Relaxed crystal structures

Zr3Os3SiP2 (P-62m), relaxed in r2SCAN:
{"group": "P-62m", "cell": {"a": 6.454, "c": 3.871}, "sites": [["Zr", "3f", 0.4252, 0, 0], ["Os", "3g", 0.7532, 0, 0.5], ["Si", "1a", 0, 0, 0], ["P", "2d", "1/3", "2/3", 0.5]]}

Zr3Os3GeP2 (P-62m), relaxed in r2SCAN:
{"group": "P-62m", "cell": {"a": 6.443, "c": 3.954}, "sites": [["Zr", "3f", 0.4301, 0, 0], ["Os", "3g", 0.7488, 0, 0.5], ["Ge", "1a", 0, 0, 0], ["P", "2d", "1/3", "2/3", 0.5]]}

ZrPtGa (P-62m), relaxed in r2SCAN:
{"group": "P-62m", "cell": {"a": 7.128, "c": 3.598}, "sites": [["Zr", "3f", 0.3964, 0, 0], ["Ga", "3g", 0.7358, 0, 0.5], ["Pt", "1a", 0, 0, 0], ["Pt", "2d", "1/3", "2/3", 0.5]]}

Zr3Ir3GaSi2 (P-62m), relaxed in PBEsol:
{"group": "P-62m", "cell": {"a": 6.43, "c": 4.019}, "sites": [["Zr", "3f", 0.4331, 0, 0], ["Ir", "3g", 0.7499, 0, 0.5], ["Ga", "1a", 0, 0, 0], ["Si", "2d", "1/3", "2/3", 0.5]]}

Zr3Os3BP2 (P-62m), relaxed in PBEsol:
{"group": "P-62m", "cell": {"a": 6.429, "c": 3.637}, "sites": [["Zr", "3f", 0.402, 0, 0], ["Os", "3g", 0.7631, 0, 0.5], ["B", "1a", 0, 0, 0], ["P", "2d", "1/3", "2/3", 0.5]]}

Zr3Fe3SiP2 (P-62m), relaxed in r2SCAN:
{"group": "P-62m", "cell": {"a": 6.573, "c": 3.552}, "sites": [["Zr", "3f", 0.4105, 0, 0], ["Fe", "3g", 0.7485, 0, 0.5], ["Si", "1a", 0, 0, 0], ["P", "2d", "1/3", "2/3", 0.5]]}

Zr3Fe3SiP2 (P-62m), no spin, relaxed in r2SCAN:
{"group": "P-62m", "cell": {"a": 6.236, "c": 3.761}, "sites": [["Zr", "3f", 0.4277, 0, 0], ["Fe", "3g", 0.76, 0, 0.5], ["Si", "1a", 0, 0, 0], ["P", "2d", "1/3", "2/3", 0.5]]}

Zr3Os3SiP2 (P-62m), relaxed in PBEsol:
{"group": "P-62m", "cell": {"a": 6.42, "c": 3.845}, "sites": [["Zr", "3f", 0.4244, 0, 0], ["Os", "3g", 0.7535, 0, 0.5], ["Si", "1a", 0, 0, 0], ["P", "2d", "1/3", "2/3", 0.5]]}

ZrCoSi (P-62m), relaxed in PBEsol:
{"group": "P-62m", "cell": {"a": 6.246, "c": 3.822}, "sites": [["Zr", "3f", 0.4267, 0, 0], ["Co", "3g", 0.7632, 0, 0.5], ["Si", "1a", 0, 0, 0], ["Si", "2d", "1/3", "2/3", 0.5]]}

Zr6Fe6Si2P4H (Amm2), no spin, relaxed in r2SCAN:
{"group": "Amm2", "cell": {"a": 7.594, "b": 10.793, "c": 6.228}, "sites": [["Zr", "4c", 0.2516, 0, 0], ["Zr", "8f", 0.2523, 0.215, 0.356], ["Fe", "2a", 0, 0, 0.3285], ["Fe", "2b", 0.5, 0, 0.3261], ["Fe", "4d", 0, 0.1211, 0.688], ["Fe", "4e", 0.5, 0.1208, 0.6901], ["Si", "4c", 0.255, 0, 0.5648], ["P", "4d", 0, 0.1696, 0.0745], ["P", "4e", 0.5, 0.1663, 0.07], ["H", "2a", 0, 0, 0.8317]]}

Zr3Ir3SiB2 (P-62m), relaxed in r2SCAN:
{"group": "P-62m", "cell": {"a": 6.351, "c": 3.709}, "sites": [["Zr", "3f", 0.4327, 0, 0], ["Ir", "3g", 0.7462, 0, 0.5], ["Si", "1a", 0, 0, 0], ["B", "2d", "1/3", "2/3", 0.5]]}

Zr3Ir3SiP2 (P-62m), relaxed in PBEsol:
{"group": "P-62m", "cell": {"a": 6.386, "c": 3.896}, "sites": [["Zr", "3f", 0.419, 0, 0], ["Ir", "3g", 0.749, 0, 0.5], ["Si", "1a", 0, 0, 0], ["P", "2d", "1/3", "2/3", 0.5]]}

Zr3Ir3SiP2 (P-62m), relaxed in r2SCAN:
{"group": "P-62m", "cell": {"a": 6.418, "c": 3.926}, "sites": [["Zr", "3f", 0.4188, 0, 0], ["Ir", "3g", 0.7482, 0, 0.5], ["Si", "1a", 0, 0, 0], ["P", "2d", "1/3", "2/3", 0.5]]}

ZrIrP (Pnma), relaxed in r2SCAN:
{"group": "Pnma", "cell": {"a": 6.528, "b": 3.83, "c": 7.38}, "sites": [["Zr", "4c", 0.0251, 0.25, 0.1775], ["Ir", "4c", 0.1437, 0.25, 0.5641], ["P", "4c", 0.2622, 0.25, 0.8776]]}

Zr3Ir3SiP2 (Pnma), relaxed in r2SCAN:
{"group": "Pnma", "cell": {"a": 6.552, "b": 11.593, "c": 7.383}, "sites": [["Zr", "4c", 0.0193, 0.75, 0.1807], ["Zr", "8d", 0.0235, 0.0826, 0.1765], ["Ir", "4c", 0.1445, 0.75, 0.5621], ["Ir", "8d", 0.1469, 0.0821, 0.5631], ["Si", "4c", 0.27, 0.75, 0.8799], ["P", "8d", 0.2674, 0.0833, 0.8793]]}

Zr3Ir3SiP2 (Pnma), relaxed in r2SCAN:
{"group": "Pnma", "cell": {"a": 19.633, "b": 3.867, "c": 7.386}, "sites": [["Zr", "4c", 0.0079, 0.25, 0.1793], ["Zr", "4c", 0.3403, 0.25, 0.1737], ["Zr", "4c", 0.6738, 0.25, 0.1806], ["Ir", "4c", 0.0492, 0.25, 0.5625], ["Ir", "4c", 0.3803, 0.25, 0.5611], ["Ir", "4c", 0.7163, 0.25, 0.5669], ["Si", "4c", 0.0905, 0.25, 0.8788], ["P", "4c", 0.422, 0.25, 0.8775], ["P", "4c", 0.7561, 0.25, 0.8822]]}
